Relaxed structures from a DFT study of the asymmetric 52.2° grain boundary (3 -4 0)/(2 -11 10) (Σ75) in fluorite CoSi2

They can include metastable forms and reference structures, such as a clean host or a free molecule. Learned potentials proposed many of the starting structures, and made any amorphous part.

A form of the boundary (174 Co and 348 Si atoms), relaxed in r2SCAN:
522
Lattice="13.552 0 -0.0005 3.1274 15.637 -0.0041 -4.7469 7.3844 31.1139" pbc="T T T"
Co 8.34 7.819 0
Co 9.393 13.059 0.085
Si 5.712 4.222 0.228
Si 6.242 6.888 0.242
Si 5.212 1.647 0.278
Si 6.781 9.505 0.327
Si 7.816 14.715 0.29
Si 7.301 12.123 0.353
Co 3.615 3.285 0.489
Co 4.685 8.568 0.497
Co 5.732 13.792 0.595
Si 2.076 4.958 0.749
Si 1.552 2.337 0.841
Si 2.599 7.643 0.754
Si 3.123 10.253 0.769
Si 3.64 12.834 0.776
Si 4.174 15.456 0.853
Co 13.564 4.025 1.138
Co 14.596 9.302 1.071
Co 15.643 14.501 1.081
Si 10.94 0.516 1.3
Si 11.471 3.087 1.276
Si 12.009 5.703 1.32
Si 12.511 8.36 1.34
Si 13.031 10.968 1.357
Si 13.557 13.572 1.375
Co 9.906 4.76 1.505
Co 10.938 10.049 1.598
Co 11.97 15.212 1.598
Si 7.287 1.249 1.817
Si 7.808 3.846 1.763
Si 8.321 6.408 1.778
Si 8.856 9.12 1.814
Si 9.384 11.72 1.959
Si 9.899 14.264 1.974
Co 6.231 5.5 2.068
Co 7.298 10.772 2.224
Co 8.335 15.933 2.167
Si 4.149 4.586 2.3
Si 4.666 7.187 2.327
Si 3.637 1.955 2.354
Si 5.186 9.826 2.354
Si 5.72 12.437 2.459
Si 6.252 14.986 2.497
Co 2.578 6.253 2.554
Co 3.627 11.497 2.646
Co 1.57 1.021 2.821
Si 1.031 7.926 2.897
Si 1.533 10.527 2.944
Si 0.069 2.727 3.006
Si 0.533 5.293 2.98
Si 2.084 13.165 2.986
Si 2.632 15.678 2.996
Co 11.525 1.75 3.163
Co 12.519 6.972 3.195
Co 13.54 12.206 3.235
Si 9.929 3.404 3.341
Si 10.426 6.061 3.306
Si 9.404 0.838 3.42
Si 10.948 8.639 3.39
Si 11.443 11.269 3.48
Si 11.955 13.86 3.465
Co 7.834 2.53 3.648
Co 8.839 7.709 3.587
Si 6.256 4.18 3.913
Si 6.735 6.784 3.862
Si 5.757 1.587 3.978
Si 7.275 9.356 3.993
Co 9.854 12.923 3.97
Co 4.147 3.252 4.144
Si 7.789 11.922 4.124
Si 8.337 14.669 4.06
Co 5.173 8.455 4.191
Si 2.628 4.902 4.367
Si 3.061 7.503 4.41
Co 6.284 13.622 4.419
Si 3.543 10.111 4.464
Si 4.144 12.696 4.535
Si 2.075 2.254 4.682
Si 4.731 15.322 4.735
Co 1.493 9.129 4.824
Si 12.087 3.001 4.95
Si 12.584 5.681 5.034
Co 2.625 14.363 4.997
Si 14.615 16.048 5.026
Co 0.66 4.029 5.105
Co 10.509 4.702 5.147
Si 13.013 8.173 5.11
Si 13.497 10.812 5.055
Si 14.072 13.412 5.072
Si 8.863 6.278 5.292
Co 11.395 9.842 5.282
Co 12.482 15.117 5.302
Si 8.356 3.78 5.447
Si 9.345 8.895 5.433
Si 10.981 16.834 5.507
Si 9.747 11.467 5.738
Si 10.309 14.306 5.739
Co 6.801 5.519 5.84
Si 4.158 2.033 5.939
Si 5.048 6.999 5.894
Si 5.597 9.707 5.934
Co 8.878 16.035 5.936
Si 4.692 4.45 5.979
Co 2.997 6.078 6.212
Si 6.192 12.165 6.156
Si 6.93 14.768 6.226
Co 7.769 10.317 6.31
Co 4.074 11.311 6.381
Si 1.493 7.768 6.722
Si 1.924 10.309 6.686
Si 2.414 12.901 6.745
Co 12.095 1.736 6.81
Si 10.381 3.276 6.831
Si 3.168 15.643 6.823
Co 5.391 16.419 6.828
Si 0.65 2.536 6.896
Co 12.457 4.268 6.919
Si 10.666 5.977 6.989
Si 11.406 8.498 7.03
Co 13.905 11.98 7.045
Si 12.488 13.727 6.975
Si 13.136 16.398 7.046
Co 12.866 6.794 7.103
Co 8.478 7.538 7.113
Si 11.802 11.176 7.056
Co 8.371 2.437 7.347
Si 1.112 5.192 7.363
Si 6.76 3.959 7.474
Si 6.533 8.806 7.946
Si 7.447 16.441 7.918
Co 4.814 3.055 7.978
Si 6.685 6.366 7.987
Si 4.027 9.718 7.98
Co 8.882 14.681 7.963
Si 3.752 5.241 8.104
Co 4.627 7.459 8.079
Si 7.465 12.936 8.052
Co 9.472 11.788 8.18
Si 9.751 17.03 8.159
Si 4.191 12.38 8.385
Si 8.66 9.652 8.468
Si 10.735 13.649 8.586
Co 10.614 4.439 8.805
Si 9.08 6.114 8.822
Co 2.041 8.874 8.838
Si 12.249 2.751 8.938
Co 10.198 8.07 8.864
Si 11.081 10.096 8.954
Si 0.416 10.647 8.98
Si 13.547 14.124 9.033
Si 4.919 15.121 8.99
Co 14.359 16.245 8.975
Si 9.782 2.28 9.051
Si 11.778 6.414 9.133
Si 0.687 6.942 9.14
Si 2.453 14.744 9.072
Co 1.759 12.621 9.166
Si 1.281 3.01 9.316
Co 6.043 17.031 9.504
Co 2.086 5.125 9.562
Co 5.959 13.19 9.724
Si 3.23 7.087 9.808
Si 2.848 10.779 9.796
Si 3.694 3.481 9.899
Si 7.425 15.022 9.879
Si 6.307 3.698 10.051
Si 5.836 7.464 10.11
Co 6.985 9.489 10.083
Si 5.365 11.018 10.057
Si 7.967 11.558 10.097
Co 11.006 17.647 10.119
Co 7.384 5.76 10.191
Si 10.071 15.498 10.155
Si 8.994 4.153 10.516
Si 8.542 7.855 10.49
Si 10.652 11.959 10.485
Co 11.775 13.954 10.528
Si 12.742 16.015 10.634
Co 12.379 10.364 10.711
Si 11.258 8.281 10.832
Si 13.437 12.377 10.836
Si 11.717 4.549 10.869
Co -0.271 2.838 10.991
Co -0.692 6.62 11.019
Si 0.309 8.678 10.996
Si 1.891 16.396 10.979
Co 3.586 14.707 11.056
Si 4.474 16.828 11.241
Si 0.716 4.876 11.339
Si 2.402 12.71 11.345
Si 2.806 8.938 11.511
Si 3.257 5.259 11.645
Si 6.994 17.143 11.63
Co 3.854 10.918 11.737
Si 4.883 12.944 11.719
Co 4.854 3.594 11.806
Co 4.317 7.281 11.771
Si 7.433 13.413 11.843
Co 8.532 15.436 11.835
Si 5.458 9.287 11.885
Si 5.919 5.63 11.972
Si 9.574 17.537 11.985
Co 9.061 11.81 12.074
Si 8.043 9.735 12.157
Si 10.17 13.843 12.229
Si 8.52 6.027 12.295
Si 12.186 17.929 12.323
Co 9.632 8.086 12.437
Si 10.691 10.167 12.442
Co 10.114 4.36 12.495
Si 12.763 14.238 12.607
Co 13.817 16.3 12.62
Si 11.201 6.407 12.678
Si -0.277 10.555 12.836
Si 1.298 18.349 12.753
Co 0.795 12.612 12.907
Si 1.866 14.66 12.876
Si 0.223 6.776 13.107
Co 1.232 8.832 13.1
Si 3.868 18.671 13.107
Si 2.253 10.879 13.309
Si 4.432 14.989 13.26
Co 5.456 17.024 13.328
Co 1.759 5.086 13.357
Si 3.346 3.437 13.539
Si 2.789 7.146 13.478
Co 5.979 13.305 13.603
Si 7.022 15.36 13.618
Si 4.957 11.235 13.67
Si 5.945 3.82 13.838
Si 5.422 7.527 13.791
Si 7.542 11.638 13.832
Co 6.513 9.569 13.854
Si 9.601 15.74 13.914
Co 6.997 5.868 13.999
Co 10.655 17.787 14.002
Si 8.067 7.908 14.127
Si 10.141 12.046 14.144
Si 8.576 4.207 14.22
Co 11.187 14.099 14.263
Si 12.242 16.145 14.324
Si 10.649 8.308 14.482
Co 11.694 10.378 14.486
Si 11.153 4.584 14.579
Si 12.751 12.428 14.57
Si 1.284 16.534 14.689
Co -1.355 6.63 14.75
Si -0.315 8.689 14.81
Co 2.33 18.574 14.816
Co 2.848 14.873 14.918
Si 0.223 4.984 15.049
Si 1.803 12.813 14.964
Si 3.902 16.912 15.065
Si 2.296 9.062 15.177
Co 3.333 11.127 15.289
Si 4.38 13.191 15.257
Si 2.819 5.348 15.383
Si 6.489 17.273 15.405
Co 3.854 7.394 15.481
Si 4.9 9.438 15.512
Si 7.032 13.576 15.603
Co 8.077 15.619 15.634
Co 7.529 19.325 15.554
Si 5.442 5.74 15.711
Si 9.112 17.666 15.733
Co 8.598 11.886 15.827
Si 7.552 9.823 15.859
Si 9.635 13.951 15.938
Si 8.029 6.102 16.051
Si 11.709 18.03 16.067
Co 9.083 8.141 16.197
Si 10.128 10.2 16.151
Co 9.602 4.44 16.3
Si 12.246 14.324 16.306
Si 10.647 6.479 16.426
Co 13.287 16.384 16.365
Si -0.82 10.586 16.546
Si 0.779 18.43 16.536
Co 0.238 12.636 16.63
Si 1.282 14.706 16.634
Si -0.311 6.868 16.792
Co 0.744 8.915 16.852
Si 3.355 18.806 16.895
Si 1.79 10.967 16.971
Si 3.864 15.106 16.989
Co 1.276 5.226 17.113
Co 4.934 17.145 17.117
Si 2.331 7.274 17.202
Si 4.389 11.376 17.284
Co 5.418 13.445 17.262
Si 6.509 15.487 17.325
Si 5.986 19.193 17.278
Si 6.975 11.779 17.445
Si 4.909 7.653 17.497
Co 5.953 9.708 17.512
Si 9.142 15.867 17.638
Si 8.585 19.576 17.577
Co 6.476 5.99 17.788
Si 9.678 12.134 17.807
Co 10.173 17.928 17.759
Si 7.5 8.025 17.856
Si 8.063 4.343 18.009
Co 10.699 14.181 18.015
Si 11.708 16.238 18.009
Si 10.066 8.353 18.239
Co 11.136 10.401 18.209
Si 12.209 12.459 18.28
Si 10.633 4.664 18.362
Si 0.731 16.606 18.437
Co -1.886 6.713 18.496
Si -0.831 8.775 18.508
Co 1.818 18.653 18.621
Si 1.241 12.846 18.674
Co 2.299 14.928 18.678
Si -0.255 5.084 18.793
Si 3.412 16.987 18.821
Si 1.761 9.17 18.887
Co 2.87 11.203 19.041
Si 3.888 13.278 18.958
Si 2.358 5.476 19.13
Si 6.012 17.384 19.144
Si 6.473 13.727 19.231
Co 3.399 7.577 19.281
Si 4.498 9.601 19.272
Co 7.615 15.733 19.344
Co 7.077 19.42 19.309
Si 7.048 10.069 19.396
Co 8.077 12.095 19.378
Si 4.937 5.871 19.485
Si 8.674 17.755 19.47
Si 9.126 14.076 19.604
Si 9.529 10.303 19.77
Si 11.215 18.137 19.776
Si 7.457 6.186 19.874
Si 10.04 6.618 20.136
Co 8.345 8.307 20.059
Si 11.622 14.335 20.12
Co 12.623 16.394 20.096
Co 12.202 20.176 20.125
Si 0.214 18.465 20.247
Si -1.505 10.636 20.279
Si 0.673 14.733 20.283
Co -0.448 12.65 20.405
Si -0.811 6.999 20.482
Co 0.156 9.059 20.587
Si 1.28 11.055 20.63
Si 3.389 15.159 20.625
Si 2.937 18.86 20.6
Co 4.547 17.254 20.925
Co 0.926 5.366 20.996
Si 1.861 7.516 20.961
Si 3.964 11.456 21.019
Co 4.947 13.525 21.032
Si 6.095 15.549 21.005
Si 6.566 11.996 21.059
Si 5.624 19.316 21.064
Si 4.507 7.991 21.236
Si 8.238 19.532 21.216
Si 9.083 12.235 21.319
Si 8.701 15.926 21.308
Co 5.972 9.824 21.391
Co 5.889 5.982 21.612
Co 9.846 17.888 21.553
Si 10.65 20.004 21.799
Co 10.172 10.392 21.95
Si 9.478 8.27 22.044
Si 11.244 16.071 21.976
Si 0.154 16.6 21.982
Co -2.427 6.769 22.14
Si 7.012 7.892 22.126
Si -1.615 8.89 22.082
Si 11.516 12.366 22.136
Si 2.149 20.733 22.064
Si 0.851 12.918 22.162
Si -0.318 20.263 22.178
Co 9.89 14.139 22.277
Co 1.733 14.944 22.251
Si 2.852 16.9 22.294
Co 1.317 18.574 22.311
Si 1.196 9.365 22.53
Si 3.272 13.361 22.648
Si 7.74 10.634 22.731
Co 2.459 11.225 22.936
Si 2.18 5.983 22.956
Co 7.305 15.555 23.037
Si 8.179 17.773 23.012
Si 4.466 10.078 23.064
Si 7.905 13.295 23.135
Si 5.246 16.648 23.129
Co 7.117 19.959 23.138
Si 4.484 6.573 23.197
Co 3.049 8.333 23.153
Si 5.399 14.207 23.17
Si 5.171 19.055 23.642
Si 10.819 17.821 23.752
Co 3.56 20.576 23.768
Co 3.453 15.476 24.002
Co -0.935 16.219 24.013
Si -1.205 6.615 24.069
Si -0.557 9.286 24.141
Co -1.973 11.034 24.071
Si 0.129 11.838 24.06
Si 0.525 14.516 24.086
Si 1.266 17.037 24.127
Co -0.526 18.746 24.196
Si 11.281 20.477 24.22
Co 6.54 6.594 24.287
Si 8.764 7.371 24.293
Si 1.55 19.737 24.284
Co -0.163 21.278 24.305
Si 9.517 10.112 24.371
Si 10.008 12.704 24.43
Si 10.439 15.245 24.394
Co 7.857 11.703 24.735
Co 4.162 12.696 24.805
Si 5.001 8.245 24.889
Co 8.934 16.936 24.904
Si 5.739 10.848 24.959
Si 7.239 18.563 25.136
Co 3.054 6.979 25.179
Si 6.335 13.306 25.182
Si 6.883 16.015 25.222
Si 7.773 20.981 25.177
Co 5.13 17.494 25.276
Si 1.623 8.707 25.377
Si 2.184 11.546 25.377
Si 0.95 6.18 25.609
Si 2.587 14.118 25.683
Si 3.575 19.234 25.669
Co -0.551 7.897 25.813
Co 0.536 13.172 25.834
Si 3.069 16.736 25.823
Si -2.141 9.602 26.044
Si -1.081 14.84 26.006
Co 1.422 18.311 25.968
Co 11.271 18.984 26.01
Si -2.684 6.966 26.09
Co 9.306 8.651 26.119
Si -1.566 12.201 26.06
Si -0.653 17.333 26.082
Si -0.156 20.012 26.166
Co 10.438 13.885 26.291
Si 7.2 7.691 26.381
Si 9.856 20.759 26.433
Si 7.787 10.318 26.58
Co 5.647 9.392 26.696
Si 8.388 12.903 26.651
Si 8.87 15.51 26.705
Si 9.303 18.111 26.749
Co 6.758 14.559 26.924
Si 4.142 11.092 26.991
Co 7.784 19.762 26.971
Si 3.594 8.344 27.055
Co 2.077 10.09 27.146
Si 4.656 13.657 27.123
Si 6.174 21.426 27.138
Si 5.675 18.833 27.203
Si 5.196 16.229 27.253
Co 3.092 15.305 27.529
Co 4.097 20.484 27.468
Si 0.489 11.744 27.635
Si -0.024 9.153 27.65
Si 0.984 14.375 27.726
Si 2.528 22.175 27.695
Si 1.505 16.952 27.809
Si 2.002 19.609 27.774
Co -1.608 10.808 27.88
Co -0.588 16.041 27.92
Co 0.407 21.264 27.953
Si 9.299 7.335 28.119
Si 9.847 9.849 28.129
Si 11.398 17.721 28.135
Si 11.862 20.286 28.11
Si 10.398 12.487 28.172
Si 10.901 15.088 28.219
Co 10.361 21.992 28.295
Co 8.305 11.517 28.47
Si 5.679 8.027 28.619
Co 9.354 16.761 28.562
Si 6.212 10.576 28.657
Si 6.745 13.188 28.761
Si 7.266 15.826 28.789
Si 7.782 18.427 28.815
Si 8.295 21.059 28.762
Co 3.597 7.08 28.948
Co 4.634 12.241 28.892
Co 5.7 17.514 29.047
Si 2.032 8.75 29.142
Si 2.547 11.294 29.156
Si 3.076 13.893 29.301
Si 3.61 16.606 29.337
Si 4.644 21.765 29.299
Si 4.123 19.167 29.352
Co -0.039 7.802 29.517
Co 0.994 12.964 29.517
Co 2.026 18.253 29.611
Si -1.625 9.441 29.74
Si -1.099 12.045 29.759
Si -0.58 14.654 29.776
Si -0.078 17.311 29.796
Si 0.46 19.926 29.84
Si 0.991 22.498 29.815
Co -3.712 8.513 30.035
Co -2.665 13.712 30.045
Co -1.633 18.988 29.977
Si 7.757 7.557 30.263
Si 8.291 10.18 30.339
Si 8.808 12.76 30.346
Si 10.379 20.677 30.275
Si 9.333 15.371 30.362
Si 9.856 18.055 30.366
Co 6.199 9.222 30.521
Co 7.246 14.445 30.619
Co 8.316 19.729 30.627
Si 4.115 8.299 30.825
Si 4.63 10.89 30.763
Si 5.15 13.508 30.789
Si 6.719 21.367 30.837
Si 5.69 16.126 30.874
Si 6.219 18.791 30.888
Co 2.538 9.955 31.03
